Relaxed structures from a DFT study of Ni substituting for Si at the (101) twin boundary in MnP-type NiSi

They can include metastable forms and reference structures, such as a clean host or a free molecule. Learned potentials proposed many of the starting structures, and made any amorphous part.

A slab (113 Ni and 111 Si atoms), relaxed in r2SCAN with the first 40 atoms held:
224
Lattice="6.6893 7.5588 0 -6.6893 7.5588 0 0 0 38.27" pbc="T T F"
Ni -0.835 4.032 16.086
Ni -0.835 11.591 16.086
Ni 2.51 3.987 16.232
Si -2.513 5.596 16.167
Si 0.843 5.596 16.166
Si 4.176 5.596 16.167
Ni 2.51 11.546 16.232
Si 0.843 13.155 16.166
Ni -5.717 7.916 16.297
Ni -2.641 7.917 16.297
Ni 0.972 7.916 16.297
Ni 4.048 7.916 16.297
Ni -2.233 2.606 17.647
Ni 0.563 2.605 17.648
Ni -2.233 10.165 17.647
Ni 0.563 10.163 17.648
Si -0.835 8.24 17.679
Si 5.854 8.24 17.679
Si -4.179 8.942 17.774
Si 2.51 8.942 17.774
Si -4.178 5.164 18.203
Si 2.511 5.164 18.203
Si -0.835 4.461 18.295
Ni -2.232 6.383 18.331
Ni 0.562 6.382 18.329
Ni 4.457 6.383 18.331
Si -0.835 12.02 18.295
Ni 0.562 13.941 18.329
Ni -2.638 4.144 19.686
Ni 0.971 4.143 19.681
Ni -2.638 11.704 19.686
Ni 0.971 11.702 19.681
Si 0.845 1.825 19.814
Ni -4.18 7.777 19.752
Ni 2.509 7.777 19.752
Si -2.514 9.383 19.81
Si 0.845 9.383 19.814
Si 4.175 9.383 19.81
Ni -0.833 7.823 19.89
Ni 5.856 7.823 19.89
Ni -0.836 3.484 6.493
Ni 2.509 3.481 6.496
Si -4.181 5.721 6.548
Si 2.511 5.721 6.549
Ni -5.85 7.279 6.548
Ni -2.513 7.28 6.549
Ni 0.842 7.28 6.548
Ni 4.18 7.28 6.549
Ni -0.836 11.04 6.493
Ni 2.509 11.039 6.496
Si -0.836 5.726 6.551
Si -0.835 13.282 6.55
Si -0.835 1.275 7.085
Si -4.182 8.833 7.094
Si -0.836 8.831 7.086
Si 2.51 8.832 7.094
Si -2.506 3.148 7.88
Si 0.835 3.148 7.88
Si -2.506 10.707 7.88
Si 0.835 10.706 7.88
Si -2.507 6.268 8.539
Si 0.837 6.268 8.538
Si 4.184 6.268 8.539
Si 0.836 13.827 8.538
Ni -0.835 4.717 8.748
Ni 2.51 4.717 8.748
Ni -0.835 12.275 8.748
Ni 2.509 12.276 8.748
Ni 0.831 0.975 8.788
Ni -2.503 8.533 8.788
Ni 0.832 8.533 8.788
Ni 4.188 8.534 8.788
Ni -4.181 6.922 10.15
Ni 2.51 6.922 10.15
Ni -2.508 3.211 10.178
Ni 0.836 3.211 10.178
Ni -0.835 6.92 10.156
Ni 5.854 6.92 10.156
Ni -2.508 10.77 10.178
Ni 0.836 10.77 10.178
Si -0.837 1.619 10.32
Si -4.182 9.183 10.303
Si -0.837 9.178 10.319
Si 2.509 9.183 10.303
Si -0.834 4.714 10.988
Si 2.511 4.719 10.983
Si -0.834 12.273 10.988
Si 2.511 12.278 10.983
Si -5.854 6.638 11.705
Si -2.505 6.638 11.704
Si 0.835 6.638 11.704
Si 4.184 6.638 11.704
Si 0.837 2.176 12.283
Si -2.505 9.734 12.283
Si 0.837 9.735 12.283
Si 4.184 9.734 12.283
Ni -4.18 8.158 12.445
Ni 2.51 8.158 12.445
Ni -0.834 8.156 12.487
Ni 5.856 8.156 12.487
Ni -2.512 4.431 12.55
Ni 0.845 4.431 12.551
Ni -2.512 11.989 12.55
Ni 0.845 11.99 12.551
Ni -0.836 2.787 13.848
Ni -0.836 10.346 13.848
Ni -4.18 10.383 13.854
Ni 2.509 10.383 13.854
Ni -5.858 6.643 13.975
Ni -2.504 6.643 13.975
Ni 0.832 6.643 13.975
Ni 4.186 6.643 13.975
Si -0.836 5.077 14.112
Si -0.836 12.636 14.112
Si -4.18 5.074 14.173
Si 2.51 5.074 14.173
Si -4.18 8.181 14.673
Si 2.51 8.181 14.673
Si -0.835 8.146 14.798
Si 5.854 8.146 14.798
Si 0.834 2.522 15.405
Si -2.506 10.08 15.405
Si 0.834 10.081 15.405
Si 4.183 10.081 15.405
Si -2.502 6.313 20.575
Si 0.837 6.306 20.57
Si 4.182 6.308 20.569
Si 0.829 13.868 20.572
Si -0.835 4.373 21.184
Si -0.836 11.933 21.177
Si 2.511 4.405 21.303
Si 2.509 11.974 21.302
Si -4.178 8.865 21.809
Si 2.514 8.86 21.808
Si -0.852 1.31 21.863
Si -0.824 8.862 21.867
Ni -2.512 2.875 22.022
Ni 0.827 2.871 21.993
Ni -2.497 10.422 22.008
Ni 0.837 10.431 21.996
Ni -4.186 6.616 22.125
Ni -0.823 6.574 22.135
Ni 2.511 6.607 22.126
Ni -0.844 14.137 22.126
Ni -5.873 8.217 23.418
Ni -2.496 8.218 23.434
Ni 0.871 8.211 23.438
Ni 4.164 8.226 23.45
Ni -0.831 4.385 23.502
Ni 2.515 4.375 23.529
Ni -0.833 11.928 23.483
Ni 2.503 11.945 23.532
Si -2.506 5.948 23.664
Si 0.851 5.959 23.71
Si 4.187 5.956 23.685
Si 0.82 13.523 23.693
Si 0.807 2.855 24.25
Si -2.523 2.872 24.3
Si -2.492 10.416 24.28
Si 0.86 10.41 24.256
Si -4.21 8.479 24.957
Si -0.792 8.475 24.997
Si 5.848 8.506 25.008
Si 2.508 8.514 25.053
Si -0.841 12.949 25.635
Si -4.203 5.419 25.655
Si -0.8 5.415 25.67
Si 2.54 5.399 25.656
Ni -2.506 7.001 25.728
Ni 2.466 3.145 25.803
Ni -0.835 3.16 25.85
Ni -5.893 6.981 25.83
Ni 4.189 6.997 25.788
Ni -0.765 10.699 25.829
Ni 0.887 6.969 25.858
Ni 2.472 10.714 25.883
Si -2.525 9.91 27.096
Ni -2.501 4.739 27.179
Ni -4.257 8.426 27.209
Ni -0.765 8.463 27.237
Ni -2.506 12.255 27.243
Ni 0.826 12.387 27.232
Ni 0.916 4.809 27.274
Ni 2.466 8.496 27.344
Ni 5.856 8.493 27.286
Si 0.854 2.521 27.41
Si 0.774 10.084 27.546
Si 4.14 10.068 27.472
Si -2.464 6.924 27.924
Si 4.193 6.919 28.017
Si -5.86 6.993 28.209
Si 0.835 7.013 28.247
Si -0.814 5.017 28.803
Si -4.147 5.085 28.784
Si -0.9 12.612 28.877
Si 2.601 5.085 28.964
Ni -1.519 10.362 29.012
Si -3.974 9.594 29.171
Si -0.837 2.067 29.28
Ni 0.959 3.514 29.472
Si 2.421 9.585 29.485
Ni 0.845 11.228 29.453
Ni -2.531 3.573 29.636
Ni -1.103 7.237 29.635
Ni -3.865 7.288 29.623
Ni 2.783 7.304 29.709
Ni 5.637 7.306 29.725
Ni -3.213 11.192 30.631
Ni -0.082 9.292 30.705
Si -2.252 8.972 30.807
Si -2.439 5.789 30.948
Ni -0.375 5.041 31
Ni -4.536 5.23 30.999
Si -5.773 7.192 31.026
Si 0.682 7.174 31.034
Si 4.211 5.881 31.083
Ni -0.342 12.741 31.056
Ni 2.043 5.458 31.241
Si 4.295 9.007 31.172
Ni -0.155 1.683 31.299
Ni -4.424 9.037 31.327
Ni 2.133 8.832 31.604
Si 1.198 10.889 31.697
Si 1.285 3.438 31.792

A slab (112 Ni and 112 Si atoms), relaxed in r2SCAN with the first 40 atoms held:
224
Lattice="6.6893 7.5588 0 -6.6893 7.5588 0 0 0 38.27" pbc="T T F"
Ni -0.835 4.032 16.086
Ni -0.835 11.591 16.086
Ni 2.51 3.987 16.232
Si -2.513 5.596 16.167
Si 0.843 5.596 16.166
Si 4.176 5.596 16.167
Ni 2.51 11.546 16.232
Si 0.843 13.155 16.166
Ni -5.717 7.916 16.297
Ni -2.641 7.917 16.297
Ni 0.972 7.916 16.297
Ni 4.048 7.916 16.297
Ni -2.233 2.606 17.647
Ni 0.563 2.605 17.648
Ni -2.233 10.165 17.647
Ni 0.563 10.163 17.648
Si -0.835 8.24 17.679
Si 5.854 8.24 17.679
Si -4.179 8.942 17.774
Si 2.51 8.942 17.774
Si -4.178 5.164 18.203
Si 2.511 5.164 18.203
Si -0.835 4.461 18.295
Ni -2.232 6.383 18.331
Ni 0.562 6.382 18.329
Ni 4.457 6.383 18.331
Si -0.835 12.02 18.295
Ni 0.562 13.941 18.329
Ni -2.638 4.144 19.686
Ni 0.971 4.143 19.681
Ni -2.638 11.704 19.686
Ni 0.971 11.702 19.681
Si 0.845 1.825 19.814
Ni -4.18 7.777 19.752
Ni 2.509 7.777 19.752
Si -2.514 9.383 19.81
Si 0.845 9.383 19.814
Si 4.175 9.383 19.81
Ni -0.833 7.823 19.89
Ni 5.856 7.823 19.89
Ni -0.835 3.482 6.493
Ni 2.509 3.48 6.497
Si -4.18 5.721 6.549
Si 2.51 5.721 6.549
Ni -5.849 7.279 6.548
Ni -2.511 7.279 6.549
Ni 0.841 7.279 6.548
Ni 4.179 7.279 6.549
Ni -0.835 11.041 6.493
Ni 2.509 11.039 6.497
Si -0.835 5.725 6.551
Si -0.835 13.283 6.551
Si -0.836 1.273 7.086
Si -4.181 8.832 7.095
Si -0.836 8.832 7.086
Si 2.509 8.832 7.094
Si -2.506 3.148 7.88
Si 0.835 3.147 7.88
Si -2.506 10.707 7.88
Si 0.835 10.706 7.88
Si -2.506 6.268 8.539
Si 0.837 6.268 8.539
Si 4.183 6.268 8.539
Si 0.837 13.827 8.539
Ni -0.835 4.716 8.749
Ni 2.51 4.717 8.748
Ni -0.835 12.275 8.749
Ni 2.51 12.276 8.748
Ni 0.831 0.974 8.788
Ni -2.502 8.533 8.788
Ni 0.832 8.533 8.788
Ni 4.187 8.533 8.788
Ni -4.18 6.922 10.15
Ni 2.509 6.922 10.15
Ni -2.508 3.211 10.178
Ni 0.836 3.211 10.178
Ni -0.835 6.919 10.156
Ni 5.854 6.919 10.156
Ni -2.508 10.77 10.178
Ni 0.836 10.77 10.178
Si -0.837 1.619 10.32
Si -4.181 9.183 10.303
Si -0.837 9.178 10.32
Si 2.508 9.183 10.303
Si -0.834 4.713 10.988
Si 2.511 4.719 10.983
Si -0.834 12.272 10.988
Si 2.511 12.278 10.983
Si -5.854 6.637 11.705
Si -2.505 6.638 11.705
Si 0.836 6.637 11.705
Si 4.184 6.638 11.705
Si 0.837 2.176 12.283
Si -2.505 9.734 12.283
Si 0.837 9.735 12.283
Si 4.184 9.734 12.283
Ni -4.18 8.157 12.445
Ni 2.51 8.157 12.445
Ni -0.833 8.155 12.488
Ni 5.856 8.155 12.488
Ni -2.512 4.43 12.551
Ni 0.845 4.431 12.551
Ni -2.512 11.989 12.551
Ni 0.845 11.99 12.551
Ni -0.836 2.787 13.848
Ni -0.836 10.346 13.848
Ni -4.18 10.383 13.854
Ni 2.509 10.383 13.854
Ni -5.858 6.643 13.975
Ni -2.504 6.643 13.975
Ni 0.832 6.643 13.975
Ni 4.186 6.643 13.975
Si -0.836 5.077 14.112
Si -0.836 12.636 14.112
Si -4.18 5.074 14.173
Si 2.51 5.074 14.173
Si -4.18 8.181 14.674
Si 2.51 8.181 14.674
Si -0.835 8.145 14.798
Si 5.854 8.145 14.798
Si 0.834 2.522 15.405
Si -2.506 10.081 15.405
Si 0.834 10.081 15.405
Si 4.183 10.08 15.405
Si -2.505 6.31 20.572
Si 0.833 6.307 20.57
Si 4.184 6.311 20.572
Si 0.833 13.866 20.57
Si -0.834 4.372 21.178
Si -0.834 11.931 21.178
Si 2.508 4.408 21.302
Si 2.508 11.967 21.302
Si -4.18 8.863 21.809
Si 2.509 8.863 21.809
Si -0.835 1.306 21.868
Si -0.835 8.865 21.868
Ni -2.504 2.869 22.01
Ni 0.832 2.871 22.005
Ni -2.504 10.428 22.01
Ni 0.832 10.429 22.004
Ni -4.183 6.613 22.123
Ni -0.834 6.577 22.129
Ni 2.506 6.613 22.123
Ni -0.834 14.136 22.128
Ni -5.845 8.219 23.443
Ni -2.513 8.217 23.439
Ni 0.844 8.219 23.444
Ni 4.176 8.217 23.439
Ni -0.829 4.377 23.49
Ni 2.505 4.378 23.531
Ni -0.828 11.936 23.489
Ni 2.505 11.937 23.531
Si -2.505 5.951 23.669
Si 0.837 5.966 23.692
Si 4.184 5.951 23.668
Si 0.837 13.525 23.692
Si -2.506 2.861 24.275
Si 0.835 2.862 24.274
Si -2.506 10.42 24.275
Si 0.835 10.42 24.274
Si -0.828 0.939 25.004
Si -4.186 8.504 25.012
Si -0.828 8.498 25.004
Si 2.504 8.504 25.012
Si -4.188 5.415 25.646
Si -0.829 5.406 25.632
Si 2.501 5.414 25.646
Si -0.829 12.965 25.632
Ni -0.837 3.152 25.837
Ni 2.509 3.155 25.844
Ni -5.855 6.989 25.838
Ni -2.508 6.995 25.758
Ni 0.834 6.989 25.838
Ni 4.182 6.995 25.758
Ni -0.837 10.71 25.838
Ni 2.509 10.714 25.844
Ni -2.505 4.742 27.177
Ni 4.185 4.741 27.177
Ni 0.836 4.795 27.214
Ni 0.837 12.354 27.214
Ni -4.194 8.473 27.279
Ni -0.821 8.474 27.273
Ni 2.496 8.473 27.279
Ni 5.868 8.474 27.273
Si 0.838 2.509 27.406
Si -2.51 10.057 27.443
Si 0.839 10.067 27.406
Si 4.179 10.058 27.444
Si -2.505 6.925 27.981
Si 4.184 6.924 27.981
Si -5.853 6.981 28.199
Si 0.838 6.981 28.199
Si -4.161 5.039 28.788
Si -0.852 5.039 28.792
Si 2.528 5.039 28.788
Si -0.852 12.598 28.792
Si -0.849 1.984 29.333
Si -0.848 9.543 29.334
Ni 0.836 3.505 29.448
Si -4.173 9.539 29.357
Si 2.517 9.539 29.357
Ni 0.838 11.064 29.448
Ni -2.509 3.545 29.618
Ni -2.509 11.102 29.617
Ni -3.929 7.231 29.692
Ni -1.081 7.234 29.692
Ni 2.763 7.231 29.693
Ni 5.606 7.234 29.693
Ni -0.407 5.067 30.997
Ni 2.096 5.075 30.992
Si -2.5 5.749 30.985
Si 4.189 5.747 30.986
Ni -0.407 12.625 30.997
Ni 2.096 12.634 30.992
Si -5.853 7.018 31.05
Si 0.838 7.018 31.051
Si -2.495 8.937 31.167
Si 4.195 8.928 31.165
Ni -0.327 1.416 31.404
Ni -4.657 8.943 31.44
Ni 2.033 8.943 31.44
Ni -0.327 8.974 31.405
Si 0.871 3.3 31.795
Si 0.872 10.858 31.795

A slab (113 Ni and 111 Si atoms), relaxed in r2SCAN with the first 40 atoms held:
224
Lattice="6.6893 7.5588 0 -6.6893 7.5588 0 0 0 38.27" pbc="T T F"
Ni -0.835 4.032 16.086
Ni -0.835 11.591 16.086
Ni 2.51 3.987 16.232
Si -2.513 5.596 16.167
Si 0.843 5.596 16.166
Si 4.176 5.596 16.167
Ni 2.51 11.546 16.232
Si 0.843 13.155 16.166
Ni -5.717 7.916 16.297
Ni -2.641 7.917 16.297
Ni 0.972 7.916 16.297
Ni 4.048 7.916 16.297
Ni -2.233 2.606 17.647
Ni 0.563 2.605 17.648
Ni -2.233 10.165 17.647
Ni 0.563 10.163 17.648
Si -0.835 8.24 17.679
Si 5.854 8.24 17.679
Si -4.179 8.942 17.774
Si 2.51 8.942 17.774
Si -4.178 5.164 18.203
Si 2.511 5.164 18.203
Si -0.835 4.461 18.295
Ni -2.232 6.383 18.331
Ni 0.562 6.382 18.329
Ni 4.457 6.383 18.331
Si -0.835 12.02 18.295
Ni 0.562 13.941 18.329
Ni -2.638 4.144 19.686
Ni 0.971 4.143 19.681
Ni -2.638 11.704 19.686
Ni 0.971 11.702 19.681
Si 0.845 1.825 19.814
Ni -4.18 7.777 19.752
Ni 2.509 7.777 19.752
Si -2.514 9.383 19.81
Si 0.845 9.383 19.814
Si 4.175 9.383 19.81
Ni -0.833 7.823 19.89
Ni 5.856 7.823 19.89
Ni -0.835 3.483 6.493
Ni 2.509 3.48 6.497
Si -4.18 5.721 6.549
Si 2.511 5.721 6.549
Ni -5.849 7.279 6.548
Ni -2.511 7.28 6.549
Ni 0.841 7.279 6.548
Ni 4.179 7.279 6.549
Ni -0.835 11.04 6.493
Ni 2.509 11.039 6.496
Si -0.835 5.725 6.551
Si -0.835 13.283 6.55
Si -0.836 1.274 7.085
Si -4.181 8.832 7.094
Si -0.835 8.832 7.086
Si 2.509 8.832 7.094
Si -2.506 3.148 7.88
Si 0.835 3.148 7.88
Si -2.506 10.707 7.88
Si 0.835 10.706 7.88
Si -2.506 6.268 8.539
Si 0.837 6.268 8.538
Si 4.183 6.268 8.539
Si 0.837 13.827 8.539
Ni -0.835 4.716 8.748
Ni 2.51 4.717 8.748
Ni -0.835 12.275 8.749
Ni 2.51 12.276 8.748
Ni 0.831 0.974 8.788
Ni -2.503 8.533 8.788
Ni 0.832 8.533 8.788
Ni 4.187 8.533 8.788
Ni -4.18 6.922 10.15
Ni 2.51 6.922 10.15
Ni -2.508 3.211 10.178
Ni 0.836 3.211 10.178
Ni -0.835 6.919 10.156
Ni 5.854 6.92 10.156
Ni -2.508 10.77 10.178
Ni 0.836 10.77 10.178
Si -0.837 1.619 10.32
Si -4.181 9.183 10.303
Si -0.837 9.178 10.32
Si 2.508 9.183 10.303
Si -0.834 4.714 10.988
Si 2.511 4.719 10.983
Si -0.834 12.272 10.988
Si 2.511 12.278 10.983
Si -5.854 6.638 11.704
Si -2.505 6.638 11.705
Si 0.835 6.638 11.704
Si 4.184 6.638 11.705
Si 0.837 2.176 12.283
Si -2.505 9.734 12.283
Si 0.837 9.735 12.283
Si 4.184 9.734 12.283
Ni -4.179 8.157 12.445
Ni 2.51 8.157 12.445
Ni -0.834 8.156 12.487
Ni 5.856 8.156 12.488
Ni -2.512 4.43 12.551
Ni 0.845 4.431 12.551
Ni -2.512 11.989 12.55
Ni 0.845 11.99 12.551
Ni -0.836 2.787 13.849
Ni -0.836 10.346 13.848
Ni -4.18 10.383 13.854
Ni 2.509 10.383 13.854
Ni -5.858 6.643 13.975
Ni -2.504 6.643 13.975
Ni 0.832 6.643 13.975
Ni 4.186 6.643 13.975
Si -0.835 5.077 14.112
Si -0.835 12.636 14.112
Si -4.18 5.074 14.173
Si 2.51 5.074 14.173
Si -4.18 8.181 14.673
Si 2.51 8.181 14.673
Si -0.835 8.146 14.798
Si 5.854 8.145 14.798
Si 0.835 2.522 15.405
Si -2.506 10.081 15.405
Si 0.834 10.081 15.405
Si 4.183 10.081 15.405
Si -2.505 6.309 20.57
Si 0.833 6.307 20.57
Si 4.185 6.311 20.574
Si 0.835 13.867 20.569
Si -0.834 4.371 21.177
Si -0.833 11.932 21.181
Si 2.508 4.41 21.305
Si 2.508 11.966 21.302
Si -4.175 8.862 21.808
Si 2.506 8.863 21.81
Si -0.83 1.306 21.867
Si -0.84 8.864 21.866
Ni -2.503 2.868 22.003
Ni 0.837 2.87 22.006
Ni -2.504 10.431 22.012
Ni 0.829 10.428 22.006
Ni -4.179 6.61 22.122
Ni -0.836 6.575 22.127
Ni 2.504 6.613 22.124
Ni -0.83 14.136 22.128
Ni -5.83 8.217 23.44
Ni -2.512 8.219 23.441
Ni 0.829 8.217 23.44
Ni 4.177 8.215 23.427
Ni -0.833 4.372 23.487
Ni 2.506 4.382 23.536
Ni -0.829 11.94 23.494
Ni 2.51 11.931 23.529
Si -2.505 5.954 23.677
Si 0.831 5.962 23.689
Si 4.185 5.955 23.675
Si 0.842 13.521 23.689
Si -2.506 2.853 24.268
Si 0.845 2.859 24.274
Si -2.506 10.427 24.281
Si 0.824 10.418 24.274
Si -4.172 8.51 25.024
Si -0.842 8.505 25.018
Si 2.502 8.492 24.989
Si 5.864 8.486 24.985
Si -4.176 5.403 25.642
Si -0.841 5.395 25.628
Si -0.825 12.968 25.644
Si 2.496 5.417 25.657
Ni -0.826 3.141 25.828
Ni -5.832 6.991 25.819
Ni -2.508 6.991 25.782
Ni 0.811 6.992 25.819
Ni 4.182 6.991 25.776
Ni -0.839 10.71 25.85
Ni 2.499 10.703 25.834
Ni 2.511 3.155 25.854
Ni -0.813 0.922 27.242
Ni -2.505 4.744 27.199
Ni 0.814 4.772 27.203
Ni 4.183 4.755 27.201
Ni 2.489 8.482 27.242
Ni 0.859 12.331 27.203
Ni -4.155 8.492 27.298
Ni -0.859 8.493 27.298
Si 0.859 2.498 27.428
Si 0.814 10.057 27.428
Si 4.183 10.056 27.373
Si -2.508 10.083 27.483
Si -2.507 6.923 28.026
Si 4.182 6.961 28.019
Si -5.782 6.979 28.137
Si 0.765 6.98 28.137
Si -4.177 5.035 28.821
Si -0.837 5.036 28.82
Si 2.491 5.078 28.756
Si -0.817 12.637 28.757
Si -0.913 1.987 29.282
Si 2.587 9.546 29.282
Ni 0.827 3.51 29.469
Ni 2.539 7.264 29.546
Ni 5.823 7.264 29.548
Si -4.179 9.52 29.47
Si -0.839 9.521 29.47
Ni 0.847 11.068 29.47
Ni -2.507 3.597 29.605
Ni -2.509 11.173 29.561
Ni -3.99 7.199 29.679
Ni -1.026 7.199 29.68
Ni 4.181 8.695 30.73
Si -2.508 5.746 30.871
Ni -0.341 5.076 31.05
Ni 2.241 5.165 30.962
Si 4.18 6.412 31.044
Ni -0.568 12.725 30.963
Si -5.875 7.045 31.131
Si 0.858 7.044 31.131
Ni 2.013 12.637 31.05
Ni 1.809 9.118 31.25
Ni -0.139 1.56 31.253
Si -2.509 9.773 31.381
Ni -4.478 8.825 31.592
Ni -0.541 8.824 31.593
Si 1.246 3.287 31.727
Si 0.425 10.845 31.727

A slab (113 Ni and 111 Si atoms), relaxed in r2SCAN with the first 40 atoms held:
224
Lattice="6.6893 7.5588 0 -6.6893 7.5588 0 0 0 38.27" pbc="T T F"
Ni -0.835 4.032 16.086
Ni -0.835 11.591 16.086
Ni 2.51 3.987 16.232
Si -2.513 5.596 16.167
Si 0.843 5.596 16.166
Si 4.176 5.596 16.167
Ni 2.51 11.546 16.232
Si 0.843 13.155 16.166
Ni -5.717 7.916 16.297
Ni -2.641 7.917 16.297
Ni 0.972 7.916 16.297
Ni 4.048 7.916 16.297
Ni -2.233 2.606 17.647
Ni 0.563 2.605 17.648
Ni -2.233 10.165 17.647
Ni 0.563 10.163 17.648
Si -0.835 8.24 17.679
Si 5.854 8.24 17.679
Si -4.179 8.942 17.774
Si 2.51 8.942 17.774
Si -4.178 5.164 18.203
Si 2.511 5.164 18.203
Si -0.835 4.461 18.295
Ni -2.232 6.383 18.331
Ni 0.562 6.382 18.329
Ni 4.457 6.383 18.331
Si -0.835 12.02 18.295
Ni 0.562 13.941 18.329
Ni -2.638 4.144 19.686
Ni 0.971 4.143 19.681
Ni -2.638 11.704 19.686
Ni 0.971 11.702 19.681
Si 0.845 1.825 19.814
Ni -4.18 7.777 19.752
Ni 2.509 7.777 19.752
Si -2.514 9.383 19.81
Si 0.845 9.383 19.814
Si 4.175 9.383 19.81
Ni -0.833 7.823 19.89
Ni 5.856 7.823 19.89
Ni -0.836 3.483 6.493
Ni 2.509 3.48 6.497
Si -4.181 5.721 6.548
Si 2.511 5.721 6.549
Ni -5.85 7.279 6.548
Ni -2.512 7.28 6.549
Ni 0.842 7.28 6.548
Ni 4.18 7.279 6.549
Ni -0.835 11.04 6.493
Ni 2.509 11.039 6.496
Si -0.836 5.726 6.551
Si -0.835 13.282 6.55
Si -0.835 1.274 7.085
Si -4.182 8.832 7.094
Si -0.836 8.831 7.086
Si 2.51 8.832 7.094
Si -2.506 3.148 7.88
Si 0.835 3.148 7.88
Si -2.506 10.706 7.88
Si 0.835 10.706 7.88
Si -2.507 6.268 8.539
Si 0.837 6.268 8.538
Si 4.184 6.268 8.539
Si 0.836 13.827 8.539
Ni -0.835 4.717 8.748
Ni 2.51 4.717 8.748
Ni -0.835 12.274 8.749
Ni 2.509 12.276 8.748
Ni 0.831 0.975 8.788
Ni -2.503 8.533 8.788
Ni 0.832 8.533 8.788
Ni 4.188 8.533 8.788
Ni -4.18 6.922 10.15
Ni 2.51 6.922 10.15
Ni -2.508 3.211 10.178
Ni 0.836 3.211 10.178
Ni -0.835 6.919 10.156
Ni 5.854 6.919 10.156
Ni -2.508 10.77 10.178
Ni 0.836 10.77 10.178
Si -0.837 1.619 10.32
Si -4.181 9.183 10.303
Si -0.837 9.178 10.319
Si 2.509 9.183 10.303
Si -0.834 4.714 10.988
Si 2.511 4.719 10.983
Si -0.834 12.272 10.988
Si 2.511 12.278 10.983
Si -5.854 6.637 11.705
Si -2.505 6.638 11.705
Si 0.835 6.638 11.704
Si 4.184 6.638 11.705
Si 0.837 2.176 12.283
Si -2.505 9.734 12.283
Si 0.837 9.735 12.283
Si 4.184 9.734 12.283
Ni -4.18 8.157 12.445
Ni 2.51 8.157 12.445
Ni -0.834 8.156 12.487
Ni 5.856 8.156 12.488
Ni -2.512 4.43 12.55
Ni 0.845 4.431 12.551
Ni -2.512 11.989 12.55
Ni 0.845 11.99 12.551
Ni -0.836 2.787 13.849
Ni -0.836 10.346 13.848
Ni -4.18 10.383 13.854
Ni 2.509 10.383 13.854
Ni -5.858 6.643 13.975
Ni -2.504 6.643 13.975
Ni 0.832 6.643 13.975
Ni 4.186 6.643 13.975
Si -0.836 5.077 14.112
Si -0.835 12.636 14.112
Si -4.18 5.074 14.173
Si 2.51 5.074 14.173
Si -4.18 8.181 14.673
Si 2.51 8.181 14.673
Si -0.835 8.146 14.798
Si 5.854 8.145 14.798
Si 0.835 2.522 15.406
Si -2.506 10.081 15.405
Si 0.834 10.081 15.405
Si 4.183 10.08 15.405
Si -2.503 6.31 20.572
Si 0.833 6.306 20.569
Si 4.184 6.311 20.572
Si 0.833 13.867 20.57
Si -0.832 4.369 21.182
Si -0.834 11.932 21.177
Si 2.508 4.408 21.303
Si 2.509 11.967 21.302
Si -4.183 8.863 21.808
Si 2.512 8.865 21.806
Si -0.834 1.306 21.873
Si -0.835 8.863 21.867
Ni -2.503 2.87 22.015
Ni 0.833 2.869 22.015
Ni -2.505 10.428 22.005
Ni 0.831 10.431 22
Ni -4.183 6.612 22.12
Ni -0.831 6.573 22.128
Ni 2.506 6.613 22.12
Ni -0.834 14.138 22.129
Ni -2.519 8.213 23.424
Ni 0.854 8.216 23.429
Ni 4.167 8.223 23.44
Ni -0.826 4.374 23.492
Ni 2.51 4.373 23.53
Ni -5.838 8.224 23.453
Ni -0.83 11.942 23.483
Ni 2.5 11.938 23.531
Si -2.506 5.946 23.667
Si 0.845 5.962 23.696
Si 4.179 5.955 23.669
Si 0.837 13.529 23.688
Si -2.522 2.867 24.289
Si 0.854 2.869 24.297
Si -2.503 10.416 24.269
Si 0.824 10.422 24.269
Si -0.835 0.945 24.998
Si -4.171 8.509 25.025
Si -0.823 8.499 24.967
Si 2.491 8.512 25.023
Si -4.182 5.418 25.645
Si -0.824 5.404 25.628
Si -0.838 12.971 25.628
Si 2.503 5.396 25.657
Ni -2.497 6.994 25.745
Ni -0.842 3.15 25.838
Ni -5.851 7.004 25.825
Ni 0.848 6.973 25.827
Ni 4.169 7 25.753
Ni -0.848 10.714 25.824
Ni 2.552 3.14 25.87
Ni 2.469 10.712 25.857
Ni -2.492 4.744 27.178
Ni 4.19 4.738 27.183
Ni 0.817 4.794 27.227
Ni -0.797 8.447 27.183
Ni 0.835 12.402 27.184
Ni -4.139 8.499 27.291
Ni 2.454 8.481 27.292
Ni 5.85 8.483 27.261
Si 0.853 2.503 27.389
Si 4.128 10.056 27.436
Si 0.758 10.085 27.481
Si -2.357 10.057 27.649
Si 4.184 6.928 27.973
Si -2.435 6.965 27.971
Si -5.845 7.013 28.183
Si 0.771 7.041 28.223
Si -0.871 5.023 28.824
Si -4.115 5.127 28.765
Si 2.505 5.066 28.768
Si -0.868 12.558 28.795
Si -0.886 2.02 29.27
Si -4.203 9.578 29.342
Ni 0.816 3.516 29.448
Si 2.416 9.529 29.415
Ni -0.752 9.59 29.353
Ni 0.967 11.256 29.369
Ni -2.571 3.536 29.621
Ni 2.749 7.242 29.663
Ni -3.899 7.257 29.654
Ni 5.628 7.271 29.669
Ni -2.592 11.216 29.701
Ni -1.105 7.16 29.768
Si 4.215 5.796 30.93
Si -2.368 8.944 30.861
Ni -0.387 4.999 31.04
Ni 2.127 5.109 30.984
Si -2.488 5.723 30.982
Si 0.83 6.973 31.022
Si -5.835 7.058 31.025
Ni -0.382 12.645 30.973
Ni 2.105 12.68 31.012
Si 4.242 8.965 31.136
Ni -0.239 1.521 31.307
Ni -4.524 8.905 31.437
Ni 2.081 8.819 31.516
Si 0.843 10.73 31.546
Ni -0.316 8.814 31.618
Si 1.086 3.294 31.788
